Relaxed point defects in Sc2Mo3O12 (Pbcn)

Each is one defect in a periodic cell, named by the atoms that it adds and removes. Nearby atoms may have rearranged, and its site needn't be the most stable one. Unless it was free, the lattice is the bulk crystal's, which may come from another functional.

One O vacancy (Mo12O47Sc8, charge +2), loosely relaxed in r2SCAN:
67
Lattice="0 9.5914 0 0 0 9.6862 13.296 0 0" pbc="T T T"
O 9.787 7.868 0.045
O 3.466 1.832 0.06
Sc 5.007 7.272 0.192
Sc 1.46 2.387 0.297
O 9.955 3.184 0.281
O 6.976 7.919 0.524
O 12.816 3.065 0.628
O 8.505 0.708 0.926
O 11.427 5.57 0.883
Mo 8.527 8.541 1.067
Mo 11.334 3.842 1.169
O 12.416 8.42 1.218
O 5.596 5.581 1.37
O 7.222 3.293 1.485
O 1.171 0.802 1.624
O 2.235 3.49 2.038
O 4.454 8.212 1.997
Mo 6.415 4.501 2.427
Mo -0.001 9.351 2.42
O 8.788 8.077 2.754
O 11.172 3.521 2.904
O 12.174 0.814 3.307
O 7.571 5.388 3.362
O 4.97 3.806 3.477
Mo 3.04 4.012 3.48
O 0.841 8.262 3.516
Mo 4.749 8.643 3.677
O 4.78 0.822 3.882
O 2.374 5.543 3.949
O 6.278 7.929 4.167
Sc 8.227 7.149 4.526
Sc 11.448 2.293 4.557
O 3.494 7.979 4.702
O 2.798 2.869 4.76
O 10.144 6.478 4.916
O 9.596 1.703 4.977
Sc 1.612 7.218 5.159
Sc 4.896 2.271 5.335
O 12.993 6.407 5.387
O 6.822 1.593 5.65
O 11.474 4.013 5.681
O 8.458 8.802 5.787
Mo 11.435 5.768 5.895
Mo 8.413 0.941 6.051
O 12.496 1.356 6.06
O 7.536 5.97 6.102
O 5.427 4.017 6.303
O 1.14 8.825 6.369
O 2.251 6.154 6.855
O 4.128 1.43 6.953
Mo 0.003 0.279 7.211
Mo 6.568 5.032 7.224
O 11.176 6.14 7.591
O 8.786 1.304 7.727
O 12.101 8.874 8.012
O 7.614 4.004 8.203
O 5.674 6.132 8.255
O 0.899 1.222 8.401
Mo 1.898 5.801 8.547
Mo 4.582 1.073 8.636
O 1.787 4.058 8.789
O 4.527 8.921 8.802
O 6.197 1.648 8.98
O 0.384 6.565 8.986
Sc 11.719 7.24 9.318
Sc 8.15 2.362 9.424
O 3.158 6.419 9.62

One O vacancy (Mo12O47Sc8, charge +1, atomic moments summing to 0.9 μB), loosely relaxed in r2SCAN:
67
Lattice="0 9.5914 0 0 0 9.6862 13.296 0 0" pbc="T T T"
O 9.768 7.836 0.047
Sc 1.502 2.393 0.294
O 9.977 3.159 0.254
Sc 5.003 7.201 0.288
O 12.827 3.047 0.612
O 6.964 7.913 0.59
O 8.535 0.69 0.932
O 11.433 5.554 0.86
Mo 11.345 3.823 1.146
Mo 8.53 8.527 1.09
O 12.393 8.399 1.221
O 7.236 3.275 1.451
O 5.51 5.561 1.482
O 1.165 0.767 1.579
O 2.227 3.466 1.987
O 4.412 8.246 2.014
Mo 13.286 9.347 2.403
Mo 6.466 4.473 2.477
O 8.824 8.083 2.775
O 11.175 3.514 2.884
O 12.172 0.827 3.279
Mo 3.023 4.096 3.414
O 7.609 5.414 3.418
O 4.999 3.826 3.473
O 0.824 8.276 3.518
Mo 4.744 8.664 3.69
O 4.814 0.835 3.863
O 2.315 5.607 3.942
O 6.277 7.943 4.162
Sc 11.442 2.296 4.542
Sc 8.203 7.138 4.534
O 3.489 8.035 4.744
O 2.912 2.919 4.767
O 10.147 6.492 4.917
O 9.599 1.718 4.956
Sc 1.626 7.214 5.145
Sc 4.85 2.349 5.276
O 12.984 6.432 5.42
O 6.832 1.621 5.63
O 11.478 4.022 5.659
O 8.445 8.818 5.779
Mo 11.426 5.775 5.898
Mo 8.404 0.961 6.039
O 12.475 1.35 6.048
O 7.555 6.01 6.169
O 5.453 4.041 6.331
O 1.125 8.829 6.372
O 4.203 1.362 6.912
O 2.26 6.174 6.854
Mo 13.279 0.278 7.206
Mo 6.58 5.043 7.265
O 11.138 6.124 7.596
O 8.781 1.324 7.716
O 12.08 8.866 8.009
O 7.63 4.003 8.226
O 5.671 6.109 8.319
O 0.87 1.225 8.392
Mo 1.886 5.806 8.538
Mo 4.61 0.999 8.599
O 1.781 4.061 8.763
O 4.557 8.853 8.808
O 6.217 1.585 8.973
O 0.358 6.56 8.96
Sc 11.699 7.233 9.307
Sc 8.125 2.359 9.449
O 3.119 6.434 9.625
O 3.461 1.781 9.67

One Sc vacancy (Mo12O48Sc7, charge -3), loosely relaxed in r2SCAN:
67
Lattice="0 9.5914 0 0 0 9.6862 13.296 0 0" pbc="T T T"
O 10.104 3.136 0.115
O 9.824 7.949 0.099
Sc 5.018 7.156 0.312
O 7.044 7.865 0.74
O 8.5 0.752 0.933
O 12.828 3.339 0.893
O 11.288 5.704 0.984
O 12.624 8.465 1.032
Mo 8.587 8.595 1.15
O 7.417 3.55 1.176
Mo 11.283 3.934 1.22
O 5.491 5.612 1.716
O 4.434 8.323 1.945
O 2.393 3.765 2.043
O 1.423 0.559 2.098
Mo 6.688 4.55 2.43
Mo 0.002 9.315 2.46
O 10.875 3.57 2.918
O 8.948 8.251 2.851
O 12.067 0.848 3.11
O 7.928 5.552 3.196
O 5.92 3.552 3.65
Mo 4.747 8.617 3.648
Mo 1.948 3.869 3.664
O 0.41 8.126 3.718
O 4.946 0.754 3.9
O 0.328 3.174 3.985
O 1.907 5.598 4.08
O 6.253 7.806 4.101
Sc 11.761 2.416 4.415
Sc 8.268 7.176 4.503
O 3.409 8.013 4.607
O 3.19 3.05 4.678
O 9.783 1.688 4.891
O 10.146 6.552 5.057
Sc 5.013 2.393 5.197
Sc 1.523 7.256 5.235
O 7.045 1.764 5.645
O 8.459 8.858 5.713
O 11.34 4.035 5.75
O 12.95 6.385 5.82
Mo 8.595 1.013 5.982
O 12.395 1.313 6.029
Mo 11.342 5.748 6.108
O 7.45 6.041 6.059
O 1.183 8.91 6.426
O 5.439 4.027 6.482
O 4.381 1.283 6.781
O 2.4 6.347 6.874
Mo 13.139 0.2 7.215
Mo 6.671 5.008 7.256
O 9.049 1.312 7.661
O 10.91 5.961 7.796
O 11.929 8.602 7.798
O 7.89 3.969 7.976
O 1.984 4.074 8.425
Mo 4.811 0.919 8.487
O 0.444 1.058 8.535
Mo 1.969 5.758 8.496
O 5.922 5.984 8.505
O 4.833 8.731 8.726
O 6.427 1.595 8.827
O 0.336 6.356 8.925
Sc 8.297 2.384 9.325
Sc 11.796 7.206 9.339
O 3.716 1.623 9.552
O 3.207 6.365 9.66

One Sc vacancy (Mo12O48Sc7, charge -2, atomic moments summing to 0.8 μB), loosely relaxed in r2SCAN:
67
Lattice="0 9.5914 0 0 0 9.6862 13.296 0 0" pbc="T T T"
O 10.105 3.148 0.102
O 9.831 7.946 0.122
Sc 5.039 7.163 0.316
O 7.037 7.88 0.739
O 8.507 0.76 0.938
O 12.833 3.285 0.859
O 11.339 5.683 0.98
O 12.642 8.492 1.024
O 7.421 3.555 1.18
Mo 11.295 3.91 1.202
Mo 8.581 8.604 1.16
O 5.486 5.613 1.709
O 4.425 8.316 1.946
O 2.36 3.757 2.009
O 1.436 0.598 2.072
Mo 6.684 4.552 2.43
Mo 0.023 9.34 2.445
O 10.888 3.549 2.9
O 8.932 8.263 2.86
O 12.095 0.863 3.125
O 7.924 5.553 3.198
O 5.909 3.55 3.645
Mo 4.746 8.61 3.648
Mo 1.938 3.834 3.656
O 0.443 8.146 3.702
O 4.939 0.746 3.902
O 0.325 3.15 3.979
O 1.912 5.567 4.083
O 6.249 7.8 4.1
Sc 11.722 2.43 4.433
Sc 8.259 7.171 4.508
O 3.175 3.018 4.648
O 3.402 8.001 4.608
O 9.795 1.675 4.912
O 10.16 6.561 5.059
Sc 5.035 2.383 5.195
Sc 1.533 7.255 5.201
O 7.042 1.758 5.653
O 11.361 4.045 5.75
O 8.457 8.852 5.725
O 12.965 6.401 5.806
Mo 8.59 1.003 5.996
O 12.439 1.324 6.044
Mo 11.356 5.764 6.102
O 7.448 6.033 6.061
O 1.199 8.892 6.433
O 5.42 4.028 6.47
O 4.369 1.287 6.78
O 2.384 6.339 6.875
Mo 13.167 0.208 7.226
Mo 6.655 5.005 7.252
O 9.035 1.299 7.677
O 10.939 5.99 7.793
O 11.961 8.633 7.819
O 7.867 3.962 7.977
O 1.957 4.068 8.423
Mo 4.788 0.921 8.487
O 0.514 1.066 8.544
Mo 1.956 5.771 8.519
O 5.897 5.984 8.497
O 4.794 8.734 8.733
O 6.402 1.595 8.845
O 0.34 6.373 8.948
Sc 8.272 2.385 9.328
Sc 11.766 7.217 9.354
O 3.675 1.633 9.534
O 3.186 6.359 9.669

One Mo vacancy (Mo11O48Sc8, charge -6), loosely relaxed in r2SCAN:
67
Lattice="0 9.5914 0 0 0 9.6862 13.296 0 0" pbc="T T T"
O 9.746 7.876 0.125
O 10.139 3.078 0.258
Sc 1.811 2.478 0.407
Sc 5.02 7.12 0.451
O 12.986 3.321 0.823
O 11.335 5.65 0.894
O 8.424 0.7 0.985
O 7.058 7.786 0.96
Mo 11.407 3.923 1.209
O 1.104 0.691 1.341
O 7.415 3.473 1.344
O 12.375 8.541 1.297
Mo 8.601 8.552 1.262
O 3.128 3.132 1.386
O 5.441 5.57 1.745
O 4.352 8.273 2.01
Mo 13.161 0.231 2.53
Mo 6.616 4.535 2.525
O 11.373 0.782 2.889
O 11.082 3.733 2.928
O 9.016 8.211 2.943
O 7.857 5.576 3.246
O 0.177 1.835 3.503
O 1.894 6.188 3.497
O 0.468 8.697 3.73
Mo 4.757 8.692 3.691
O 4.965 0.83 3.755
O 5.847 3.661 3.803
O 6.299 7.898 4.13
Sc 11.735 2.215 4.281
Sc 8.222 7.176 4.594
O 3.516 8.217 4.801
Sc 1.531 7.217 4.862
O 9.724 1.797 5.009
O 10.015 6.366 5.103
Sc 4.707 2.445 5.231
O 3.048 2.842 5.555
O 12.85 6.508 5.563
O 7.082 1.771 5.702
O 11.564 3.969 5.725
O 8.494 8.853 5.778
O 12.265 1.106 5.946
Mo 11.392 5.693 6.046
Mo 8.584 1.028 6.075
O 7.359 6.024 6.124
O 4.811 0.813 6.649
O 1.186 8.918 6.608
O 5.518 3.913 6.723
O 2.207 6.204 6.739
Mo 13.194 0.31 7.233
Mo 6.711 4.971 7.391
O 8.976 1.309 7.8
O 11.117 5.997 7.752
O 8.016 4.018 8.122
O 12.002 8.846 8.072
O 0.526 1.495 8.329
Mo 4.896 0.803 8.386
Mo 1.913 5.869 8.422
O 1.801 4.155 8.646
O 5.988 5.963 8.649
O 6.299 1.793 8.934
O 5.153 8.703 8.863
O 3.396 1.376 9.012
O 0.389 6.606 8.95
Sc 8.25 2.379 9.437
O 3.261 6.546 9.39
Sc 11.849 7.423 9.531

One interstitial O atom (Mo12O49Sc8, charge -2), loosely relaxed in r2SCAN:
69
Lattice="0 9.5914 0 0 0 9.6862 13.296 0 0" pbc="T T T"
O 7.328 7.354 0.049
O 10.129 3.026 0.152
Sc 1.6 2.539 0.324
O 9.856 8.059 0.356
Sc 5.234 7.34 0.516
O 8.222 0.624 0.762
O 12.923 3.199 0.765
O 11.343 5.577 0.822
Mo 11.334 3.848 1.14
Mo 8.243 8.457 1.104
O 7.519 3.436 1.312
O 12.584 8.425 1.266
O 1.232 0.931 1.65
O 5.622 5.587 1.674
O 6.215 8.638 1.853
O 2.295 3.621 1.985
O 3.905 7.916 2.05
Mo 0.056 9.478 2.444
Mo 6.705 4.474 2.481
O 8.652 8.043 2.799
O 11.001 3.588 2.852
O 12.126 0.913 3.192
O 7.91 5.355 3.409
Mo 4.897 8.554 3.41
O 5.753 3.472 3.57
O 4.845 0.725 3.731
Mo 1.952 3.887 3.696
O 0.847 8.512 3.675
O 1.971 5.611 4.032
O 0.359 3.233 4.06
O 6.224 7.69 4.265
Sc 11.711 2.516 4.509
Sc 8.149 7.124 4.559
O 3.135 3.053 4.695
O 3.609 8.043 4.653
O 9.827 1.777 4.946
O 10.181 6.576 4.979
Sc 5.043 2.263 5.086
Sc 1.824 7.388 5.171
O 7.012 1.613 5.527
O 12.989 6.629 5.558
O 8.62 8.853 5.706
O 11.512 4.155 5.763
Mo 8.597 0.996 5.954
O 12.507 1.335 6.04
Mo 11.451 5.918 5.996
O 7.429 6.044 6.212
O 5.49 3.882 6.413
O 1.236 8.941 6.534
O 4.312 1.206 6.747
O 2.293 6.28 6.87
Mo 13.294 0.35 7.273
Mo 6.547 4.984 7.318
O 8.917 1.338 7.65
O 11.086 6.268 7.691
O 12.084 8.935 8.062
O 7.766 4.028 8.183
O 5.564 5.9 8.426
Mo 4.685 1.022 8.464
O 0.746 1.402 8.467
Mo 1.937 5.95 8.572
O 6.212 1.808 8.803
O 1.856 4.187 8.81
O 4.814 8.91 8.832
O 0.379 6.66 9.007
Sc 8.182 2.345 9.365
Sc 11.638 7.35 9.409
O 3.428 1.769 9.463
O 3.194 6.618 9.556

One interstitial O atom (Mo12O49Sc8, charge -1, atomic moments summing to 0.8 μB), loosely relaxed in r2SCAN:
69
Lattice="0 9.5914 0 0 0 9.6862 13.296 0 0" pbc="T T T"
O 10.128 3.022 0.164
O 7.299 7.516 0.218
O 10.009 8.077 0.224
Sc 1.612 2.467 0.328
Sc 5.151 7.323 0.468
O 12.946 3.183 0.717
O 8.281 0.661 0.813
O 11.37 5.563 0.815
Mo 8.5 8.506 1.029
Mo 11.365 3.83 1.128
O 12.637 8.347 1.226
O 7.484 3.582 1.264
O 1.18 0.912 1.675
O 5.514 5.667 1.751
O 5.818 8.757 1.877
O 2.319 3.572 1.969
O 3.829 8.162 1.965
Mo 0.011 9.432 2.436
Mo 6.643 4.535 2.486
O 8.661 8.109 2.747
O 11.05 3.564 2.841
O 12.024 0.829 3.149
O 7.818 5.444 3.428
Mo 4.829 8.622 3.55
O 5.767 3.449 3.554
Mo 1.918 3.842 3.664
O 0.797 8.491 3.689
O 1.782 5.57 3.944
O 4.702 0.73 3.989
O 0.376 3.073 4.02
O 6.247 7.889 4.335
Sc 11.713 2.444 4.489
O 3.523 7.834 4.524
Sc 8.173 7.186 4.567
O 3.149 3.161 4.722
O 9.802 1.831 4.999
O 10.153 6.549 4.955
Sc 1.696 7.284 5.15
Sc 5.029 2.385 5.187
O 6.984 1.65 5.58
O 12.961 6.614 5.58
O 11.524 4.126 5.715
O 8.64 8.896 5.694
Mo 8.576 1.033 5.991
O 12.538 1.27 6.01
Mo 11.421 5.874 5.973
O 7.47 6.159 6.24
O 5.515 4.024 6.404
O 1.311 8.895 6.49
O 2.339 6.189 6.816
O 4.288 1.365 6.859
Mo 0.068 0.301 7.231
Mo 6.616 5.059 7.326
O 8.888 1.333 7.697
O 11.063 6.192 7.673
O 12.188 8.845 8.016
O 7.821 4.036 8.119
O 0.809 1.349 8.434
Mo 4.7 1.013 8.536
Mo 2.007 5.839 8.515
O 5.68 5.947 8.499
O 4.844 8.868 8.742
O 1.97 4.087 8.765
O 6.223 1.802 8.903
O 0.432 6.513 8.94
Sc 11.798 7.249 9.337
Sc 8.183 2.401 9.381
O 3.227 6.555 9.53
O 3.455 1.648 9.611

One interstitial Sc atom (Mo12O48Sc9, charge +3), loosely relaxed in r2SCAN:
69
Lattice="0 9.5914 0 0 0 9.6862 13.296 0 0" pbc="T T T"
O 9.807 7.774 0.106
Sc 1.695 2.43 0.284
Sc 5.057 7.063 0.334
O 10.316 2.741 0.366
O 7.03 7.886 0.645
O 11.236 5.538 0.731
O 13.11 3.4 0.802
O 8.752 0.696 1.027
Mo 11.486 3.879 1.119
Mo 8.59 8.455 1.135
O 5.828 5.259 1.343
O 12.437 8.291 1.263
O 0.936 0.879 1.576
O 8.009 3.144 1.69
O 2.365 3.493 1.988
O 4.543 8.106 2.055
Sc 9.658 1.906 2.424
Mo 13.035 9.484 2.379
Mo 6.835 4.357 2.458
O 10.964 3.554 2.829
O 8.879 8.108 2.821
O 11.611 0.984 2.856
O 7.81 5.504 3.336
O 5.836 3.496 3.597
Mo 1.935 3.843 3.654
Mo 4.736 8.577 3.742
O 0.488 8.662 3.727
O 4.773 0.742 3.912
O 1.782 5.576 3.891
O 0.375 3.047 3.994
O 6.256 7.89 4.327
O 9.651 1.806 4.505
Sc 11.822 2.489 4.577
Sc 8.179 7.145 4.609
O 3.153 3.182 4.744
O 3.378 7.939 4.654
O 10.126 6.543 4.906
Sc 1.497 7.283 5.129
Sc 4.979 2.372 5.191
O 7.001 1.602 5.519
O 12.888 6.502 5.52
O 11.352 4.051 5.733
O 8.638 8.93 5.69
Mo 8.601 1.067 5.843
Mo 11.337 5.821 5.946
O 12.358 1.201 6
O 7.628 5.97 6.2
O 5.633 3.899 6.503
O 1.156 8.867 6.502
O 2.191 6.199 6.796
O 4.505 1.245 6.889
Mo 13.268 0.315 7.256
Mo 6.701 5.006 7.344
O 9.032 1.535 7.492
O 10.997 6.183 7.629
O 12.109 8.903 8.118
O 5.743 6.073 8.331
O 0.758 1.399 8.393
O 7.824 4.093 8.403
Mo 1.926 5.785 8.486
Mo 4.816 0.917 8.589
O 1.952 4.036 8.691
O 4.814 8.782 8.846
O 0.346 6.407 8.971
O 6.416 1.573 9.056
Sc 8.278 2.345 9.27
Sc 11.77 7.225 9.253
O 3.164 6.478 9.535
O 3.55 1.64 9.578

One interstitial Sc atom (Mo12O48Sc9, charge +2, atomic moments summing to 0.9 μB), loosely relaxed in r2SCAN:
69
Lattice="0 9.5914 0 0 0 9.6862 13.296 0 0" pbc="T T T"
O 9.8 7.86 0.071
Sc 1.693 2.415 0.291
Sc 5.054 7.07 0.328
O 10.236 2.738 0.443
O 7.019 7.864 0.637
O 13.163 3.334 0.783
O 11.183 5.622 0.757
O 8.663 0.693 1.045
Mo 11.565 3.953 1.091
Mo 8.57 8.467 1.135
O 12.461 8.286 1.248
O 5.777 5.274 1.339
O 0.987 0.842 1.589
O 7.932 3.167 1.697
O 2.398 3.455 2.012
O 4.536 8.101 2.062
Sc 9.709 1.993 2.358
Mo 13.061 9.465 2.38
Mo 6.78 4.368 2.461
O 8.878 8.082 2.815
O 11.645 0.947 2.861
O 10.968 3.518 2.863
O 7.751 5.505 3.361
O 5.769 3.499 3.588
Mo 1.945 3.828 3.665
O 0.5 8.622 3.73
Mo 4.73 8.572 3.748
O 4.743 0.737 3.914
O 1.795 5.567 3.885
O 0.39 3.042 4.009
O 6.257 7.905 4.335
O 9.657 1.79 4.515
Sc 11.797 2.506 4.533
Sc 8.191 7.151 4.601
O 3.382 7.916 4.663
O 3.147 3.177 4.783
O 10.127 6.506 4.887
Sc 1.491 7.262 5.13
Sc 4.986 2.368 5.197
O 6.994 1.589 5.491
O 12.894 6.466 5.524
O 8.652 8.915 5.692
Mo 8.602 1.061 5.827
O 11.349 4.031 5.773
Mo 11.333 5.801 5.948
O 12.394 1.21 5.983
O 7.636 5.989 6.211
O 5.651 3.905 6.487
O 1.164 8.851 6.489
O 2.198 6.185 6.795
O 4.505 1.255 6.891
Mo 13.281 0.313 7.24
Mo 6.707 5.016 7.345
O 9.031 1.552 7.47
O 10.976 6.198 7.618
O 12.119 8.9 8.095
O 5.723 6.074 8.323
O 0.79 1.381 8.383
O 7.823 4.11 8.402
Mo 1.921 5.787 8.489
Mo 4.838 0.934 8.593
O 1.979 4.041 8.708
O 4.821 8.796 8.855
O 6.436 1.586 9.033
O 0.332 6.394 8.952
Sc 8.351 2.366 9.289
Sc 11.74 7.224 9.263
O 3.144 6.51 9.539
O 3.583 1.664 9.59

O in place of one Sc atom (Mo12O49Sc7, charge +1, atomic moments summing to 1.7 μB), loosely relaxed in r2SCAN:
68
Lattice="0 9.5914 0 0 0 9.6862 13.296 0 0" pbc="T T T"
O 10.065 3.372 0.331
Sc 5.21 7.236 0.26
O 10.084 7.979 0.3
O 0.656 2.964 0.51
O 7.22 7.931 0.601
O 8.633 0.814 0.945
O 11.562 5.627 1.13
O 12.799 8.991 1.069
O 7.363 3.532 1.246
Mo 11.464 3.905 1.194
Mo 8.711 8.65 1.178
O 0.558 3.846 1.531
O 5.562 5.71 1.697
O 4.58 8.439 1.859
O 1.252 1.497 2.522
Mo 6.672 4.592 2.47
Mo 0.153 0.029 2.58
O 11.358 3.346 2.83
O 8.898 8.3 2.896
O 7.978 5.503 3.223
O 0.903 8.242 3.343
Mo 1.597 3.333 3.502
O 12.127 0.619 3.573
O 1.702 5.078 3.586
Mo 4.764 8.502 3.611
O 5.818 3.608 3.664
O 6.294 7.755 4.039
O 4.78 0.602 4.114
O 3.066 2.831 4.28
O 3.459 7.606 4.386
Sc 8.254 7.154 4.527
O 0.315 3.033 4.592
Sc 11.6 2.281 4.828
Sc 1.557 7.008 4.95
O 9.707 1.594 5.08
Sc 4.995 2.4 5.14
O 10.145 6.657 5.228
O 12.955 6.25 5.471
O 6.9 1.702 5.68
O 11.148 4.049 5.796
O 8.288 8.802 5.833
O 7.437 5.91 5.986
O 1.087 8.792 5.976
Mo 8.422 0.934 6.103
Mo 11.386 5.772 6.11
O 12.496 1.42 6.399
O 5.359 3.985 6.486
O 2.256 6.317 6.725
O 4.232 1.428 6.871
Mo 0.206 0.158 7.173
Mo 6.644 4.952 7.22
O 8.777 1.221 7.808
O 11.285 6.084 7.846
O 7.843 3.898 7.986
O 12.322 8.679 7.955
O 1.312 0.797 8.327
O 5.972 6.018 8.435
Mo 4.61 1.021 8.532
O 2.1 4.194 8.549
Mo 2.071 5.886 8.455
O 4.84 8.889 8.652
O 6.1 1.79 9.066
O 0.518 6.477 9.131
Sc 8.158 2.415 9.409
Sc 11.998 7.357 9.431
O 3.379 6.55 9.46
O 3.293 1.594 9.675
O 12.727 2.835 9.664

O in place of one Sc atom (Mo12O49Sc7, charge -1), loosely relaxed in r2SCAN:
68
Lattice="0 9.5914 0 0 0 9.6862 13.296 0 0" pbc="T T T"
O 3.863 1.476 0.043
O 9.938 3.373 0.218
O 9.923 8.069 0.165
Sc 5.15 7.229 0.285
O 1.894 3.109 0.431
O 7.101 7.912 0.691
O 12.67 3.356 0.892
O 8.514 0.817 0.986
O 12.861 8.677 1.015
O 7.249 3.533 1.145
O 11.36 5.83 1.104
Mo 8.621 8.664 1.182
Mo 11.188 4.054 1.307
O 2.253 4.006 1.533
O 5.417 5.648 1.713
O 4.414 8.324 1.914
O 1.339 1.112 2.276
Mo 6.586 4.538 2.424
Mo 0.116 9.517 2.496
O 8.939 8.258 2.871
O 10.868 3.607 3.009
O 12.028 0.76 3.217
O 7.869 5.496 3.185
Mo 1.801 3.675 3.379
O 5.799 3.525 3.63
O 0.725 8.251 3.607
Mo 4.722 8.488 3.641
O 0.245 3.12 3.891
O 1.86 5.322 3.923
O 4.78 0.605 4.044
O 6.288 7.787 4.011
O 3.054 2.866 4.293
Sc 11.604 2.357 4.514
Sc 8.247 7.123 4.5
O 3.473 7.668 4.584
O 9.707 1.637 4.931
Sc 1.526 7.154 5.127
Sc 4.952 2.334 5.189
O 10.09 6.457 5.154
O 12.938 6.348 5.597
O 6.933 1.687 5.663
O 8.408 8.812 5.749
O 11.373 3.974 5.877
Mo 8.501 0.961 6.023
O 12.571 1.269 5.981
O 7.341 6.036 6.036
Mo 11.377 5.716 6.124
O 5.315 4.032 6.403
O 1.271 8.697 6.392
O 4.231 1.422 6.855
O 2.208 5.974 6.929
Mo 0.052 0.182 7.173
Mo 6.566 4.978 7.207
O 8.993 1.288 7.682
O 11.153 6.067 7.831
O 7.787 3.921 7.892
O 12.122 8.719 7.929
O 0.834 1.088 8.363
Mo 4.818 0.889 8.479
O 5.838 5.919 8.503
Mo 1.971 5.703 8.631
O 4.863 8.687 8.595
O 6.448 1.527 8.751
O 2.13 3.839 8.89
O 0.43 6.341 9.105
Sc 8.237 2.423 9.327
Sc 11.834 7.35 9.457
O 3.189 6.519 9.565

O in place of one Sc atom (Mo12O49Sc7, charge -3), loosely relaxed in r2SCAN:
68
Lattice="0 9.5914 0 0 0 9.6862 13.296 0 0" pbc="T T T"
O 9.907 7.932 0.097
O 9.961 3.189 0.15
Sc 5.043 7.139 0.258
O 2.063 4.011 0.479
O 7.107 7.786 0.679
O 8.474 0.707 0.883
O 12.688 3.183 0.856
O 11.295 5.65 1.105
O 12.658 8.486 1.101
Mo 8.627 8.551 1.111
O 7.325 3.506 1.151
Mo 11.202 3.87 1.261
O 5.49 5.616 1.731
O 2.065 4.293 1.848
O 4.43 8.299 1.912
O 1.4 0.661 2.197
Mo 6.673 4.529 2.424
Mo 0.071 9.263 2.557
O 8.974 8.217 2.819
O 10.847 3.415 2.951
O 7.963 5.498 3.16
O 12.133 0.668 3.407
Mo 1.845 3.901 3.59
O 0.642 7.972 3.625
Mo 4.76 8.549 3.62
O 5.912 3.537 3.657
O 4.937 0.683 3.918
O 0.305 3.147 3.981
O 6.289 7.763 4.015
O 3.176 2.938 4.26
O 1.926 5.45 4.391
Sc 11.695 2.342 4.531
Sc 8.278 7.135 4.458
O 3.478 7.882 4.618
O 9.717 1.663 4.92
O 10.136 6.58 5.108
Sc 4.956 2.354 5.165
Sc 1.576 7.286 5.387
O 6.96 1.734 5.654
O 11.356 4.071 5.739
O 8.379 8.83 5.684
O 12.94 6.454 5.809
Mo 8.511 0.974 5.988
O 7.417 5.986 5.987
Mo 11.359 5.78 6.134
O 1.146 9.128 6.161
O 12.268 1.431 6.277
O 5.357 4.018 6.405
O 4.254 1.321 6.761
Mo 6.633 4.954 7.181
O 2.198 6.684 7.194
Mo 13.221 0.256 7.251
O 8.966 1.234 7.67
O 2.158 4.086 7.787
O 10.956 5.985 7.83
O 7.839 3.882 7.876
O 12.178 8.549 7.911
Mo 4.734 0.897 8.452
O 0.716 1.031 8.522
O 5.947 5.936 8.455
Mo 1.975 5.565 8.616
O 4.861 8.712 8.641
O 6.331 1.616 8.789
O 0.3 6.046 9.103
Sc 8.209 2.352 9.306
Sc 11.906 7.127 9.433
O 3.655 1.498 9.59
O 3.306 6.316 9.628

O in place of one Sc atom (Mo12O49Sc7, charge -2, atomic moments summing to 0.8 μB), loosely relaxed in r2SCAN:
68
Lattice="0 9.5914 0 0 0 9.6862 13.296 0 0" pbc="T T T"
O 3.179 6.3 0.004
O 10.029 3.229 0.105
O 9.815 7.928 0.129
Sc 5.085 7.209 0.344
O 7.017 7.965 0.726
O 12.758 3.253 0.815
O 8.602 0.774 0.975
O 11.354 5.701 1.029
O 12.654 8.496 0.999
O 7.353 3.49 1.198
Mo 11.258 3.921 1.217
Mo 8.592 8.622 1.174
O 5.495 5.618 1.686
O 2.286 3.875 2.032
O 4.384 8.289 1.976
O 1.415 0.602 2.128
Mo 6.668 4.539 2.433
Mo 0.027 9.289 2.466
O 10.874 3.494 2.903
O 8.917 8.244 2.866
O 12.091 0.758 3.207
O 7.931 5.53 3.177
O 0.501 8.023 3.635
O 5.883 3.576 3.668
Mo 1.929 3.821 3.687
Mo 4.742 8.571 3.678
O 5.016 0.696 3.935
O 0.302 3.157 4.007
O 6.23 7.716 4.089
O 1.991 5.496 4.278
Sc 11.737 2.379 4.445
Sc 8.251 7.146 4.523
O 3.184 2.895 4.576
O 3.409 8.003 4.668
O 9.788 1.618 4.912
O 10.146 6.581 5.101
Sc 5.024 2.365 5.195
Sc 1.51 7.243 5.22
O 7.054 1.802 5.663
O 11.292 4.035 5.741
O 8.383 8.84 5.734
O 12.966 6.346 5.816
Mo 8.575 0.991 6.004
O 12.389 1.362 6.124
Mo 11.344 5.743 6.118
O 7.438 5.995 6.064
O 1.165 8.913 6.357
O 5.345 4.055 6.47
O 4.4 1.315 6.833
O 2.326 6.382 7.048
Mo 13.174 0.202 7.23
Mo 6.597 5.004 7.253
O 9.042 1.297 7.679
O 10.974 5.951 7.826
O 11.992 8.588 7.846
O 2.25 3.796 7.921
O 7.761 3.93 8.004
Mo 4.79 0.915 8.534
O 0.576 1.029 8.528
O 5.859 6.023 8.486
Mo 1.971 5.687 8.607
O 4.635 8.73 8.795
O 6.462 1.42 8.876
O 0.392 6.287 9.009
O 1.693 3.688 9.136
Sc 8.266 2.367 9.335
Sc 11.742 7.227 9.384
O 3.783 1.765 9.587
